Crystal record: Y4MnRe5Ni2Si8 (I-42m)

This crystal was modelled from Y2Mn3RuSi4 (P-4m2; itself a constructed crystal) by replacing Ru by Ni, then replacing 83.3% of the Mn by Re in an ordered pattern.

Method
r2SCAN: meta-GGA DFT, gave the structure
PBEsol: plane-wave DFT, relaxed for itself
SevenNet-l3i5: machine-learned potential, relaxed for itself

Computing times, on virtual CPUs of a shared AMD EPYC server
Method | k-points | One run
r2SCAN | 6×6×6 | 3.6 min on 4 CPUs
PBEsol | 6×6×6 | 2.5 min on 2 CPUs
r2SCAN (second run) | 6×6×6 | 2 min on 2 CPUs
HSE06 | 6×6×6 | 8.6 min on 16 CPUs
SevenNet-l3i5 | n/a | under 1 s on 1 CPU
PBEsol+DMFT (w2dynamics) | 6×6×6 | not given
One run is the wall time to compute the 20-atom cell from scratch, at fixed geometry with those k-points, plus any analysis of its bands, orbitals and charges, which differs between methods. DMFT's k-points and times are for primitive cells, which can have fewer atoms, and one run covers its bands and all the iterations of its loop.

r2SCAN tends to overstate a metal's moments. The formation energy's elemental references include antiferromagnetic fcc Mn. The spins were started parallel, and another order may lie lower.

Properties
Property | r2SCAN | PBEsol | SevenNet-l3i5
Formation energy (eV/atom) | −0.636 | −0.620 | −0.604
Spin moment per atom (μB) | 0.16 | 0.12 | n/a
Volume per atom (Å³) | 16.45 | 16.08 | 16.65
Bulk modulus (GPa) | n/a | n/a | 152

It has no band gap in r2SCAN, and the states at the Fermi level are mainly Re d and Y d. Dynamical mean-field theory (PBEsol+DMFT in w2dynamics; U = 6 eV and J = 0.76 eV on Mn d; U = 8.5 eV and J = 0.93 eV on Ni d) describes the paramagnet at 600 K. Such results depend on U and J. The paramagnet is a metal whose carriers scatter off the localised d electrons of Mn, so no mass enhancement is given. It has unscreened d moments of up to 2.7 μB.

Stability
At 0 K, SevenNet-l3i5 finds no imaginary vibration in a supercell of 80 atoms. Its r2SCAN energy of mixing from Y2Mn3NiSi4 and Y2Re3NiSi4 in the P-4m2 structure is −11 meV/atom.

Structure
data_Y4MnRe5Ni2Si8
_symmetry_space_group_name_H-M 'I-42m'
_symmetry_Int_Tables_number 121
_cell_length_a 5.663
_cell_length_b 5.663
_cell_length_c 20.516
_cell_angle_alpha 90
_cell_angle_beta 90
_cell_angle_gamma 90
loop_
_atom_site_label
_atom_site_fract_x
_atom_site_fract_y
_atom_site_fract_z
Si1 0.249 0.249 0.189
Si2 0.251 0.251 0.0687
Re1 0 0.5 0
Re2 0 0 0
Mn1 0 0 0.5
Re3 0 0 0.2508
Y1 0.2512 0.2512 0.3711
Ni1 0 0.5 0.25